Relaxed structures from a DFT study of the C54 TiSi2(001) / 6.8 F atoms per nm² / C54 TiSi2(001) junction

They can include metastable forms and reference structures, such as a clean host or a free molecule. Learned potentials proposed many of the starting structures, and made any amorphous part.

The stack (F4Si64Ti32), relaxed in r2SCAN under constraints:
100
Lattice="8.2279 0 0 -4.114 7.1682 0 0 0 36" pbc="T T F"
Ti 2.057 1.195 6.5
Si 4.834 1.195 6.5
Si 7.508 1.195 6.5
Ti -2.057 3.584 6.5
Si 0.72 3.584 6.5
Si 3.394 3.584 6.5
Si -3.394 5.973 6.5
Si -0.72 5.973 6.5
Ti 2.057 5.973 6.5
Ti 0 0 8.63
Si 2.777 0 8.63
Si 5.451 0 8.63
Si -1.337 2.389 8.63
Si 1.337 2.389 8.63
Ti 4.114 2.389 8.63
Ti 0 4.779 8.63
Si 2.777 4.779 8.63
Si 5.451 4.779 8.63
Si 0.735 1.182 10.756
Si 3.391 1.2 10.776
Ti 6.175 1.197 10.794
Si -0.728 3.585 10.762
Ti 2.057 3.588 10.764
Si 4.84 3.596 10.777
Ti -2.058 5.966 10.767
Si 0.717 5.974 10.777
Si 3.382 5.975 10.788
Si 1.342 0.008 12.874
Ti 4.108 0.005 12.909
Ti 0.022 2.382 12.86
Si 2.799 2.393 12.895
Si 5.469 2.432 12.941
Si -1.345 4.741 12.904
Si 1.325 4.814 12.891
Ti 4.105 4.777 12.946
Si 2.782 7.138 12.95
Si -0.699 5.825 14.943
Si -0.675 1.244 14.983
Si 4.845 1.311 14.999
Si 0.7 3.592 14.952
Ti 2.073 1.17 15.065
Si 3.302 3.562 15.115
Si -3.296 5.962 15.05
Ti -2.037 3.549 15.225
Ti 2.038 5.953 15.279
F 2.139 0.773 17.026
Si -0.085 2.567 16.956
Si 4.392 4.681 17.002
F 2.455 7.082 16.955
F 1.391 5.043 17.1
Ti 0.216 0.056 17.448
Ti 3.899 2.158 17.455
F 4.294 0.149 17.832
Si -1.999 3.504 17.935
Si 1.944 3.67 18.035
Ti 0.017 2.385 19.632
Ti 4.08 4.772 19.614
Ti 0.012 7.16 19.732
Si 6.973 0.033 19.767
Si 5.512 2.197 19.779
Si 2.807 2.256 19.826
Si -1.344 4.883 19.78
Si -2.742 7.136 19.778
Si 1.227 4.79 19.932
Si 7.509 1.19 21.874
Si 0.703 3.524 21.919
Si 3.389 3.569 21.857
Ti 6.153 3.567 21.883
Si -3.411 5.959 21.857
Ti 2.058 5.981 21.933
Ti 2.055 1.164 21.954
Si 4.827 1.169 21.96
Si -0.749 5.958 21.978
Si -1.339 2.375 24.042
Ti 4.098 2.382 24.049
Si 2.788 4.752 24.04
Si 5.427 4.762 24.039
Ti 4.105 7.149 24.033
Si 1.315 2.368 24.068
Ti -0.002 4.748 24.061
Si -1.337 7.142 24.073
Si 1.326 7.149 24.064
Si 0.713 1.174 26.197
Si 3.387 1.174 26.197
Ti 6.164 1.174 26.197
Si -0.727 3.564 26.197
Ti 2.05 3.564 26.197
Si 4.827 3.564 26.197
Ti -2.064 5.953 26.197
Si 0.713 5.953 26.197
Si 3.387 5.953 26.197
Ti -0.007 2.369 28.328
Si 2.77 2.369 28.328
Si 5.444 2.369 28.328
Si -1.344 4.758 28.328
Si 1.33 4.758 28.328
Ti 4.107 4.758 28.328
Si -2.784 7.148 28.328
Ti -0.007 7.148 28.328
Si 2.77 7.148 28.328

The stack (F4Si64Ti32), relaxed in r2SCAN under constraints:
100
Lattice="8.2279 0 0 -4.114 7.1682 0 0 0 36" pbc="T T F"
Ti 2.057 1.195 6.5
Si 4.834 1.195 6.5
Si 7.508 1.195 6.5
Ti -2.057 3.584 6.5
Si 0.72 3.584 6.5
Si 3.394 3.584 6.5
Si -3.394 5.973 6.5
Si -0.72 5.973 6.5
Ti 2.057 5.973 6.5
Ti 0 0 8.63
Si 2.777 0 8.63
Si 5.451 0 8.63
Si -1.337 2.389 8.63
Si 1.337 2.389 8.63
Ti 4.114 2.389 8.63
Ti 0 4.779 8.63
Si 2.777 4.779 8.63
Si 5.451 4.779 8.63
Si 0.736 1.193 10.761
Si 3.399 1.181 10.8
Ti 6.176 1.202 10.774
Si -0.719 3.585 10.773
Ti 2.069 3.581 10.756
Si 4.847 3.592 10.778
Ti -2.057 5.968 10.771
Si 0.717 5.983 10.781
Si 3.387 5.976 10.777
Si 1.335 4.8 12.848
Si 1.359 0.036 12.88
Si 6.91 0.01 12.886
Ti 0.034 2.394 12.893
Si 2.813 2.399 12.901
Si 5.464 2.408 12.932
Si -1.333 4.73 12.906
Ti 4.114 4.785 12.933
Ti 0.005 7.15 12.983
Si -0.7 1.224 15.001
Si 4.896 1.309 15.003
Si 0.747 3.684 14.992
Si -3.247 5.972 15.01
Ti 2.039 1.244 15.08
Si 3.302 3.593 15.124
Si -0.624 5.77 15.083
Ti 2.161 5.997 15.067
Ti 6.184 3.537 15.181
F -0.537 5.889 16.715
F 2.305 6.488 16.948
F 2.215 0.849 17.007
Si -0.059 2.609 16.95
Si 4.488 4.72 16.984
Ti 0.057 0.068 17.378
Ti 3.909 2.261 17.42
F 4.565 0.458 17.899
Si -1.976 3.509 17.94
Si 1.892 3.653 18.082
Ti -0.046 2.449 19.639
Ti 4.081 4.85 19.597
Si 1.329 0.043 19.714
Ti 4.073 0.135 19.737
Si 6.946 0.111 19.746
Si 5.465 2.34 19.838
Si 2.768 2.37 19.813
Si -1.383 4.988 19.756
Si 1.145 4.955 19.801
Si 3.346 3.683 21.846
Si -3.455 6.066 21.825
Ti 2.001 1.272 21.922
Si 7.453 1.283 21.861
Ti -2.111 3.68 21.886
Si 0.676 3.66 21.864
Ti 2.005 6.075 21.886
Si 4.786 1.267 21.956
Si -0.785 6.068 21.956
Ti -0.043 0.087 24.012
Si 2.733 0.088 24.045
Si 5.408 0.083 24.043
Si -1.371 2.479 24.024
Si 1.273 2.484 24.034
Ti 4.06 2.494 24.031
Ti -0.039 4.856 24.037
Si 2.747 4.864 24.014
Si 5.39 4.874 24.023
Si 0.678 1.284 26.175
Si 3.352 1.284 26.175
Ti 6.129 1.284 26.175
Si -0.762 3.673 26.175
Ti 2.015 3.673 26.175
Si 4.792 3.673 26.175
Ti -2.099 6.063 26.175
Si 0.678 6.063 26.175
Si 3.352 6.063 26.175
Si 1.295 0.089 28.305
Ti 4.072 0.089 28.305
Si 6.849 0.089 28.305
Ti -0.042 2.479 28.305
Si 2.735 2.479 28.305
Si 5.409 2.479 28.305
Si -1.379 4.868 28.305
Si 1.295 4.868 28.305
Ti 4.072 4.868 28.305

The stack (F4Si64Ti32), relaxed in r2SCAN under constraints:
100
Lattice="8.2279 0 0 -4.114 7.1682 0 0 0 36" pbc="T T F"
Ti 2.057 1.195 6.5
Si 4.834 1.195 6.5
Si 7.508 1.195 6.5
Ti -2.057 3.584 6.5
Si 0.72 3.584 6.5
Si 3.394 3.584 6.5
Si -3.394 5.973 6.5
Si -0.72 5.973 6.5
Ti 2.057 5.973 6.5
Ti 0 0 8.63
Si 2.777 0 8.63
Si 5.451 0 8.63
Si -1.337 2.389 8.63
Si 1.337 2.389 8.63
Ti 4.114 2.389 8.63
Ti 0 4.779 8.63
Si 2.777 4.779 8.63
Si 5.451 4.779 8.63
Si 0.728 1.193 10.762
Si 3.39 1.198 10.774
Ti 6.169 1.203 10.793
Si -0.725 3.577 10.774
Ti 2.062 3.582 10.754
Si 4.844 3.594 10.782
Ti -2.057 5.966 10.762
Si 0.714 5.968 10.774
Si 3.388 5.977 10.787
Si 1.364 0.016 12.866
Ti 4.131 0.011 12.902
Ti 0.004 2.361 12.899
Si 2.801 2.39 12.888
Si -1.349 4.739 12.895
Si 1.338 4.796 12.873
Ti 4.107 4.782 12.94
Si 2.781 7.162 12.928
Si 5.446 2.424 12.97
Si -0.69 5.835 14.913
Ti 2.084 1.18 15.044
Si 0.704 3.606 14.951
Si -3.298 6.028 15.026
Si 7.487 1.164 15.106
Si 4.91 1.277 15.055
Si 3.319 3.566 15.096
Ti 2.041 5.927 15.121
Ti -2.048 3.61 15.225
F 2.217 0.93 17.03
Si -0.071 2.683 16.983
Si 4.36 4.789 16.97
F 1.485 5.319 17.011
Ti 0.367 0.163 17.234
Ti 3.9 2.288 17.458
F 4.31 0.294 17.871
Si -1.997 3.64 17.921
F 6.743 0.048 18.045
Si 1.949 3.873 18.01
Ti 4.127 4.87 19.645
Ti 0.007 2.594 19.697
Si 1.236 0.11 19.8
Ti 4.049 0.183 19.768
Si 6.86 0.339 19.771
Si 5.483 2.396 19.797
Si 2.769 2.458 19.824
Si -1.37 5.038 19.789
Si 1.201 4.969 19.905
Ti 2.025 1.331 21.945
Si -0.722 1.395 21.942
Ti -2.084 3.738 21.899
Si 0.712 3.73 21.929
Si 3.38 3.739 21.871
Si -3.415 6.106 21.886
Ti 2.054 6.169 21.89
Si 4.806 1.342 21.971
Si -0.761 6.129 21.981
Si 2.781 4.94 24.036
Ti -0.01 0.152 24.052
Si 2.774 0.155 24.074
Si 5.44 0.157 24.059
Si 1.314 2.549 24.072
Si -1.35 2.554 24.056
Ti 4.093 2.559 24.06
Si -2.8 4.932 24.054
Ti -0.007 4.93 24.071
Si 0.709 1.353 26.204
Si 3.383 1.353 26.204
Ti 6.16 1.353 26.204
Si -0.731 3.742 26.204
Ti 2.046 3.742 26.204
Si 4.823 3.742 26.204
Ti -2.068 6.131 26.204
Si 0.709 6.131 26.204
Si 3.383 6.131 26.204
Si 1.326 0.158 28.335
Ti 4.103 0.158 28.335
Si 6.88 0.158 28.335
Ti -0.011 2.547 28.335
Si 2.766 2.547 28.335
Si 5.44 2.547 28.335
Si -1.348 4.937 28.335
Si 1.326 4.937 28.335
Ti 4.103 4.937 28.335

The stack (F4Si62Ti31), relaxed in r2SCAN under constraints:
97
Lattice="8.2279 0 0 -4.114 7.1682 0 0 0 36" pbc="T T F"
Ti 2.057 1.195 6.5
Si 4.834 1.195 6.5
Si 7.508 1.195 6.5
Ti -2.057 3.584 6.5
Si 0.72 3.584 6.5
Si 3.394 3.584 6.5
Si -3.394 5.973 6.5
Si -0.72 5.973 6.5
Ti 2.057 5.973 6.5
Ti 0 0 8.63
Si 2.777 0 8.63
Si 5.451 0 8.63
Si -1.337 2.389 8.63
Si 1.337 2.389 8.63
Ti 4.114 2.389 8.63
Ti 0 4.779 8.63
Si 2.777 4.779 8.63
Si 5.451 4.779 8.63
Si 0.719 1.2 10.799
Si 3.383 1.196 10.782
Ti 6.165 1.197 10.751
Si -0.727 3.585 10.794
Ti 2.06 3.584 10.767
Si 4.844 3.58 10.781
Ti -2.061 5.972 10.761
Si 0.718 5.975 10.775
Si 3.397 5.966 10.772
Si 2.758 7.15 12.849
Si 2.775 2.383 12.904
Si 5.464 2.375 12.894
Si -1.331 4.776 12.904
Si 1.342 4.812 12.879
Ti 4.136 4.784 12.927
Si -2.772 7.167 12.909
Ti -0.023 7.156 12.928
Ti 0.015 2.41 12.976
Si 7.544 0.993 14.909
Si 4.9 1.123 15.031
Si 3.322 3.629 15.017
Ti 2.132 1.169 15.07
Ti 6.073 3.564 15.06
Si 0.636 3.796 15.078
Si -0.702 5.913 15.117
Si -3.395 6.016 15.132
Ti 2.077 5.983 15.084
F 0.557 3.432 16.696
F 2.124 1.441 17.091
Ti 4.121 2.359 17.085
F 6.116 3.279 17.079
Si 3.646 5.015 17.08
Si 0.48 6.872 17.09
F -0.545 1.287 17.475
Si -0.706 5.871 19.039
Si 7.605 0.923 19.092
Ti 2.167 1.154 19.11
Ti 6.109 3.55 19.1
Si 3.34 3.596 19.139
Ti 2.05 5.904 19.086
Si -3.399 5.973 19.053
Si 4.918 1.09 19.153
Si 0.698 3.725 19.261
Ti -0.002 2.309 21.194
Ti 4.15 4.732 21.242
Ti -0.009 7.103 21.243
Si 2.776 2.344 21.276
Si 5.466 2.336 21.266
Si -1.329 4.72 21.262
Si 1.369 4.737 21.32
Si -2.77 7.111 21.266
Si 2.785 7.074 21.291
Si 0.74 1.134 23.376
Si 3.397 1.139 23.388
Ti 6.181 1.134 23.403
Si -0.706 3.519 23.371
Ti 2.075 3.522 23.419
Si 4.858 3.523 23.388
Ti -2.041 5.915 23.409
Si 0.73 5.921 23.398
Si 3.408 5.911 23.395
Si -1.324 2.329 25.539
Si 1.35 2.329 25.539
Ti 4.127 2.329 25.539
Ti 0.013 4.719 25.539
Si 2.79 4.719 25.539
Si 5.464 4.719 25.539
Si -1.324 7.108 25.539
Si 1.35 7.108 25.539
Ti 4.127 7.108 25.539
Ti 2.07 1.135 27.67
Si 4.847 1.135 27.67
Si 7.521 1.135 27.67
Si 0.733 3.524 27.67
Si 3.407 3.524 27.67
Ti 6.184 3.524 27.67
Si -3.381 5.913 27.67
Si -0.707 5.913 27.67
Ti 2.07 5.913 27.67

The stack (F4Si64Ti32), relaxed in r2SCAN under constraints:
100
Lattice="8.2279 0 0 -4.114 7.1682 0 0 0 36" pbc="T T F"
Ti 2.057 1.195 6.5
Si 4.834 1.195 6.5
Si 7.508 1.195 6.5
Ti -2.057 3.584 6.5
Si 0.72 3.584 6.5
Si 3.394 3.584 6.5
Si -3.394 5.973 6.5
Si -0.72 5.973 6.5
Ti 2.057 5.973 6.5
Ti 0 0 8.63
Si 2.777 0 8.63
Si 5.451 0 8.63
Si -1.337 2.389 8.63
Si 1.337 2.389 8.63
Ti 4.114 2.389 8.63
Ti 0 4.779 8.63
Si 2.777 4.779 8.63
Si 5.451 4.779 8.63
Si 3.377 1.213 10.749
Si 0.719 1.199 10.777
Ti 6.165 1.193 10.783
Si -0.734 3.579 10.779
Ti 2.054 3.593 10.771
Si 4.848 3.595 10.788
Ti -2.047 5.966 10.772
Si 0.745 5.956 10.751
Si 3.395 5.953 10.784
Ti 4.11 0.001 12.823
Si 1.313 0.012 12.886
Ti -0.014 2.38 12.925
Si 2.776 2.377 12.874
Si 5.444 2.405 12.938
Si -1.314 4.76 12.925
Si 1.326 4.795 12.939
Si 2.76 7.129 12.926
Ti 4.123 4.776 12.965
Si 4.824 1.151 14.932
Si -0.803 6.106 14.927
Si 7.485 1.054 15.012
Si 0.804 3.538 15.008
Ti 2.058 1.22 15.073
Si 3.339 3.549 15.066
Si -3.287 6.025 15.128
Ti 6.167 3.554 15.192
Ti 2.062 5.967 15.193
Si 0 4.915 16.698
F 5.961 2.66 17.016
Si 4.078 4.805 17.017
F 2.164 1.515 17.055
Ti 0.183 0.202 17.535
Ti 4.047 2.278 17.506
F 4.334 0.376 17.804
F -0.052 2.173 17.88
Si 2.112 5.863 17.888
Si -1.991 5.76 18.1
Ti 4.189 4.75 19.645
Ti 4.128 0.047 19.778
Si 6.865 0.086 19.818
Ti 0.067 2.335 19.81
Si 2.799 2.449 19.832
Si 1.408 4.681 19.817
Si 1.339 0.025 19.878
Si 5.467 2.361 19.889
Si -1.12 4.699 19.938
Si 3.468 3.576 21.923
Si -3.35 5.936 21.928
Si -0.655 1.166 21.999
Ti 2.118 1.179 21.98
Si 4.885 1.18 21.967
Ti -1.988 3.557 22
Si 0.797 3.561 22.027
Si -0.68 5.978 21.988
Ti 2.109 5.959 21.954
Si -1.272 2.36 24.121
Si 1.387 2.37 24.121
Ti 4.171 2.378 24.103
Ti 0.048 4.769 24.121
Si 2.84 4.76 24.103
Si 5.487 4.768 24.111
Ti -4.056 7.136 24.109
Si 1.38 7.145 24.111
Si -1.271 7.155 24.123
Si 0.774 1.176 26.259
Si 3.448 1.176 26.259
Ti 6.225 1.176 26.259
Si -0.666 3.565 26.259
Ti 2.111 3.565 26.259
Si 4.888 3.565 26.259
Ti -2.003 5.955 26.259
Si 0.774 5.955 26.259
Si 3.448 5.955 26.259
Ti 0.054 2.371 28.389
Si 2.831 2.371 28.389
Si 5.505 2.371 28.389
Si -1.283 4.76 28.389
Si 1.391 4.76 28.389
Ti 4.168 4.76 28.389
Si -2.723 7.149 28.389
Ti 0.054 7.149 28.389
Si 2.831 7.149 28.389

The stack (F4Si64Ti32), relaxed in r2SCAN under constraints:
100
Lattice="8.2279 0 0 -4.114 7.1682 0 0 0 36" pbc="T T F"
Ti 2.057 1.195 6.5
Si 4.834 1.195 6.5
Si 7.508 1.195 6.5
Ti -2.057 3.584 6.5
Si 0.72 3.584 6.5
Si 3.394 3.584 6.5
Si -3.394 5.973 6.5
Si -0.72 5.973 6.5
Ti 2.057 5.973 6.5
Ti 0 0 8.63
Si 2.777 0 8.63
Si 5.451 0 8.63
Si -1.337 2.389 8.63
Si 1.337 2.389 8.63
Ti 4.114 2.389 8.63
Ti 0 4.779 8.63
Si 2.777 4.779 8.63
Si 5.451 4.779 8.63
Si 0.73 1.185 10.752
Si 3.386 1.195 10.777
Ti 6.169 1.205 10.79
Si -0.738 3.594 10.762
Ti 2.052 3.594 10.77
Si 4.84 3.594 10.785
Ti -2.058 5.963 10.767
Si 0.726 5.986 10.772
Si 3.381 5.974 10.781
Si 1.326 0.005 12.862
Ti 4.119 0.019 12.93
Si 6.89 0.003 12.931
Ti 0.003 2.378 12.855
Si 2.816 2.404 12.881
Si -1.342 4.757 12.936
Si 1.314 4.809 12.895
Ti 4.11 4.791 12.946
Si 5.465 2.417 12.964
Si 0.853 3.5 14.908
Si 7.522 1.189 14.988
Si -0.85 6.017 14.983
Ti 2.089 1.201 15.053
Si 4.876 1.28 15.077
Si 3.375 3.606 15.126
Ti 1.983 6.048 15.121
Si -3.391 6.072 15.082
Ti -2.018 3.565 15.222
Si -0.032 4.63 16.677
F 2.249 1.024 16.958
Si 4.317 4.874 17.054
F 2.304 6.346 17.064
Ti 3.773 2.298 17.45
Ti 6.253 1.112 17.484
F 4.337 0.25 17.84
Si -2.001 3.67 17.836
F -0.052 1.338 17.897
Si 1.769 3.73 18.152
Ti -0.189 2.332 19.697
Ti 3.963 4.721 19.678
Ti 3.928 0.023 19.793
Si 5.308 2.347 19.766
Si -1.45 4.855 19.815
Si 2.654 2.309 19.856
Si 1.065 4.916 19.944
Si -2.915 6.935 19.947
Si 2.662 7.076 19.958
Si 3.207 3.581 21.917
Ti 6.001 3.556 21.921
Ti 1.862 1.171 21.968
Si 4.654 1.187 21.965
Si 7.33 1.186 21.953
Si 0.554 3.552 21.954
Si 4.605 5.902 21.995
Si -0.906 5.978 22.013
Ti 1.865 5.962 22.05
Si 5.242 0.008 24.122
Si 1.132 2.367 24.104
Ti 3.923 2.38 24.092
Si 6.717 2.382 24.097
Si 2.617 4.739 24.124
Si 5.273 4.743 24.093
Ti -0.172 4.752 24.11
Si -1.535 7.155 24.109
Ti 3.916 7.152 24.111
Si 0.526 1.182 26.25
Si 3.2 1.182 26.25
Ti 5.977 1.182 26.25
Si -0.914 3.572 26.25
Ti 1.863 3.572 26.25
Si 4.64 3.572 26.25
Ti -2.251 5.961 26.25
Si 0.526 5.961 26.25
Si 3.2 5.961 26.25
Ti -0.194 2.377 28.38
Si 2.583 2.377 28.38
Si 5.257 2.377 28.38
Si -1.531 4.766 28.38
Si 1.143 4.766 28.38
Ti 3.92 4.766 28.38
Si -2.971 7.156 28.38
Ti -0.194 7.156 28.38
Si 2.583 7.156 28.38

The stack (F4Si64Ti32), relaxed in r2SCAN under constraints:
100
Lattice="8.2279 0 0 -4.114 7.1682 0 0 0 36" pbc="T T F"
Ti 2.057 1.195 6.5
Si 4.834 1.195 6.5
Si 7.508 1.195 6.5
Ti -2.057 3.584 6.5
Si 0.72 3.584 6.5
Si 3.394 3.584 6.5
Si -3.394 5.973 6.5
Si -0.72 5.973 6.5
Ti 2.057 5.973 6.5
Ti 0 0 8.63
Si 2.777 0 8.63
Si 5.451 0 8.63
Si -1.337 2.389 8.63
Si 1.337 2.389 8.63
Ti 4.114 2.389 8.63
Ti 0 4.779 8.63
Si 2.777 4.779 8.63
Si 5.451 4.779 8.63
Si 0.733 1.197 10.764
Si 3.393 1.183 10.797
Ti 6.169 1.206 10.78
Si -0.716 3.579 10.782
Ti 2.07 3.582 10.759
Si 4.851 3.582 10.777
Ti -2.057 5.964 10.763
Si 0.714 5.986 10.784
Si 3.387 5.98 10.774
Si 1.344 0.019 12.856
Si 6.891 0.014 12.888
Ti 0.02 2.38 12.915
Si 2.81 2.403 12.895
Si -1.354 4.726 12.914
Si 1.331 4.797 12.85
Ti 4.105 4.772 12.918
Si 5.458 2.399 12.966
Ti -0.007 7.155 12.988
Si -0.633 1.122 15.045
Si 0.719 3.684 14.998
Si -3.324 6.012 14.998
Ti 2.118 6.012 15.049
Ti 2.061 1.238 15.059
Si 4.908 1.269 15.056
Si 3.335 3.62 15.118
Si -0.672 5.794 15.062
Ti 6.174 3.541 15.214
F -0.668 5.902 16.692
F 2.302 1.023 16.963
Si 0.003 2.589 16.973
Si 4.422 4.87 17.017
F 2.029 6.152 16.992
Ti 6.333 0.958 17.355
Ti 3.861 2.31 17.421
F 4.437 0.402 17.904
Si -2.018 3.584 17.885
Si 1.842 3.642 18.19
Ti -0.115 2.443 19.688
Ti 4.04 4.788 19.65
Ti 4.011 0.097 19.823
Si 6.955 0.068 19.836
Si 5.353 2.388 19.82
Si -1.431 4.938 19.782
Si 2.717 2.32 19.867
Si 1.078 4.954 19.878
Si -2.827 7.105 19.858
Si 7.409 1.262 21.922
Si 0.637 3.622 21.915
Ti 6.074 3.636 21.909
Si 3.285 3.653 21.887
Si 4.716 6 21.926
Ti 1.958 1.235 21.991
Si 4.753 1.236 21.988
Si -0.822 6.037 22.004
Ti 1.959 6.041 21.954
Si 2.673 0.04 24.097
Ti 8.121 0.049 24.073
Si 5.342 0.05 24.092
Si 1.217 2.444 24.086
Ti 3.999 2.451 24.073
Si 6.796 2.451 24.077
Ti -0.095 4.816 24.087
Si 2.688 4.822 24.072
Si 5.334 4.823 24.072
Si 0.614 1.245 26.225
Si 3.288 1.245 26.225
Ti 6.065 1.245 26.225
Si -0.826 3.634 26.225
Ti 1.951 3.634 26.225
Si 4.728 3.634 26.225
Ti -2.163 6.023 26.225
Si 0.614 6.023 26.225
Si 3.288 6.023 26.225
Si 1.231 0.05 28.355
Ti 4.008 0.05 28.355
Si 6.785 0.05 28.355
Ti -0.106 2.439 28.355
Si 2.671 2.439 28.355
Si 5.345 2.439 28.355
Si -1.443 4.829 28.355
Si 1.231 4.829 28.355
Ti 4.008 4.829 28.355

The stack (F4Si64Ti32), relaxed in r2SCAN under constraints:
100
Lattice="8.2279 0 0 -4.114 7.1682 0 0 0 36" pbc="T T F"
Ti 2.057 1.195 6.5
Si 4.834 1.195 6.5
Si 7.508 1.195 6.5
Ti -2.057 3.584 6.5
Si 0.72 3.584 6.5
Si 3.394 3.584 6.5
Si -3.394 5.973 6.5
Si -0.72 5.973 6.5
Ti 2.057 5.973 6.5
Ti 0 0 8.63
Si 2.777 0 8.63
Si 5.451 0 8.63
Si -1.337 2.389 8.63
Si 1.337 2.389 8.63
Ti 4.114 2.389 8.63
Ti 0 4.779 8.63
Si 2.777 4.779 8.63
Si 5.451 4.779 8.63
Si 0.73 1.197 10.791
Si 3.375 1.211 10.761
Ti 6.17 1.198 10.783
Si -0.718 3.566 10.783
Ti 2.063 3.58 10.763
Si 4.847 3.597 10.783
Ti -2.053 5.969 10.76
Si 0.724 5.966 10.751
Si 3.393 5.968 10.794
Ti 4.117 0.01 12.842
Si 6.932 0.005 12.926
Si 2.805 2.39 12.917
Si 5.445 2.403 12.93
Si -1.346 4.752 12.886
Si 1.338 4.808 12.863
Si -2.764 7.154 12.902
Ti 0.019 2.379 12.965
Ti 4.108 4.769 12.97
Si -0.702 5.915 14.884
Si 4.85 1.227 14.994
Si 0.752 3.715 15.016
Ti 2.09 1.122 15.079
Si 7.447 1.192 15.108
Ti 6.183 3.532 15.127
Si -3.24 5.897 15.114
Ti 2.065 6.005 15.085
Si 3.334 3.537 15.181
F 1.864 0.943 17.038
F 2.247 6.248 16.972
Si 4.748 4.605 17.124
Si -0.01 3.741 17.262
Ti 4.072 2.176 17.448
F -0.616 5.247 17.416
Ti -4.072 7.148 17.44
Si 6.684 2.057 17.496
F 4.242 0.246 17.857
Si 2.158 3.715 18.187
Si 5.557 2.372 19.723
Ti 4.119 4.875 19.687
Si 1.311 0.063 19.812
Ti 4.155 0.091 19.779
Si 6.92 0.115 19.759
Ti 0.049 2.489 19.751
Si 2.868 2.331 19.876
Si -1.31 5.016 19.941
Si 1.264 4.913 19.957
Si -0.69 1.246 21.902
Ti -2.024 3.638 21.923
Si 3.44 3.657 21.912
Si -3.368 6.045 21.904
Ti 2.091 1.25 21.984
Si 4.894 1.265 21.96
Si 0.75 3.631 21.971
Si -0.666 6.059 22.028
Ti 2.116 6.056 21.985
Ti 0.037 0.066 24.078
Si 2.823 0.067 24.113
Si 5.479 0.07 24.104
Si -1.282 2.453 24.083
Si 1.363 2.456 24.106
Ti 4.149 2.46 24.085
Si -2.742 4.841 24.074
Ti 0.051 4.836 24.111
Si 2.842 4.832 24.093
Si 0.762 1.258 26.24
Si 3.436 1.258 26.24
Ti 6.213 1.258 26.24
Si -0.678 3.647 26.24
Ti 2.099 3.647 26.24
Si 4.876 3.647 26.24
Ti -2.015 6.036 26.24
Si 0.762 6.036 26.24
Si 3.436 6.036 26.24
Si 1.379 0.063 28.37
Ti 4.156 0.063 28.37
Si 6.933 0.063 28.37
Ti 0.042 2.452 28.37
Si 2.819 2.452 28.37
Si 5.493 2.452 28.37
Si -1.295 4.842 28.37
Si 1.379 4.842 28.37
Ti 4.156 4.842 28.37

The stack (F4Si64Ti32), relaxed in r2SCAN under constraints:
100
Lattice="8.2279 0 0 -4.114 7.1682 0 0 0 36" pbc="T T F"
Ti 2.057 1.195 6.5
Si 4.834 1.195 6.5
Si 7.508 1.195 6.5
Ti -2.057 3.584 6.5
Si 0.72 3.584 6.5
Si 3.394 3.584 6.5
Si -3.394 5.973 6.5
Si -0.72 5.973 6.5
Ti 2.057 5.973 6.5
Ti 0 0 8.63
Si 2.777 0 8.63
Si 5.451 0 8.63
Si -1.337 2.389 8.63
Si 1.337 2.389 8.63
Ti 4.114 2.389 8.63
Ti 0 4.779 8.63
Si 2.777 4.779 8.63
Si 5.451 4.779 8.63
Si 0.729 1.185 10.762
Si 3.383 1.199 10.77
Ti 6.17 1.203 10.776
Si -0.747 3.595 10.782
Ti 2.052 3.586 10.766
Si 4.846 3.596 10.792
Ti -2.048 5.963 10.774
Si 0.731 5.976 10.761
Si 3.398 5.952 10.781
Si 1.358 0.006 12.882
Ti 4.128 0.01 12.886
Ti -0.007 2.362 12.876
Si 2.806 2.381 12.884
Si 1.324 4.793 12.888
Si 2.778 7.15 12.882
Si 5.463 2.404 12.961
Si -1.35 4.774 12.965
Ti 4.121 4.778 12.974
Si 0.801 3.515 14.905
Si 7.422 1.088 14.968
Ti 2.045 5.968 15.044
Si -0.734 6.085 14.997
Ti 2.081 1.179 15.067
Si 4.861 1.248 15.052
Si 3.312 3.549 15.121
Si -3.468 6.152 15.087
Ti 6.151 3.614 15.22
Si 0.129 4.735 16.704
F 2.009 1.063 17.045
Si 4.002 4.953 17.009
Ti -1.901 6.155 17.369
Ti 3.857 2.219 17.453
F 4.044 0.174 17.833
Si 5.969 3.638 17.809
F -0.089 2.129 17.882
Si 2.059 3.952 18.007
F 2.449 7.134 18.06
Si 6.832 0.197 19.681
Ti -0.054 2.454 19.709
Ti 4.073 4.816 19.672
Si -1.379 4.861 19.727
Ti 3.937 0.116 19.811
Si 5.442 2.347 19.794
Si 2.757 2.464 19.832
Si -2.962 7.153 19.831
Si 1.129 4.875 19.91
Ti 1.974 1.273 21.922
Si 3.326 3.688 21.896
Ti 6.085 3.67 21.9
Si 4.746 6.035 21.911
Ti 1.98 6.101 21.882
Si 4.747 1.278 21.961
Si 7.414 1.293 21.95
Si 0.662 3.65 21.963
Si -0.818 6.054 21.969
Si 2.71 4.878 24.043
Si 2.717 0.087 24.066
Si 5.376 0.092 24.059
Ti 8.158 0.082 24.068
Si -1.399 2.481 24.056
Si 1.259 2.469 24.072
Ti 4.038 2.489 24.064
Ti -0.07 4.864 24.075
Si 5.371 4.856 24.064
Si 0.651 1.282 26.207
Si 3.325 1.282 26.207
Ti 6.102 1.282 26.207
Si -0.789 3.672 26.207
Ti 1.988 3.672 26.207
Si 4.765 3.672 26.207
Ti -2.126 6.061 26.207
Si 0.651 6.061 26.207
Si 3.325 6.061 26.207
Si 1.268 0.088 28.337
Ti 4.045 0.088 28.337
Si 6.822 0.088 28.337
Ti -0.069 2.477 28.337
Si 2.708 2.477 28.337
Si 5.382 2.477 28.337
Si -1.406 4.867 28.337
Si 1.268 4.867 28.337
Ti 4.045 4.867 28.337
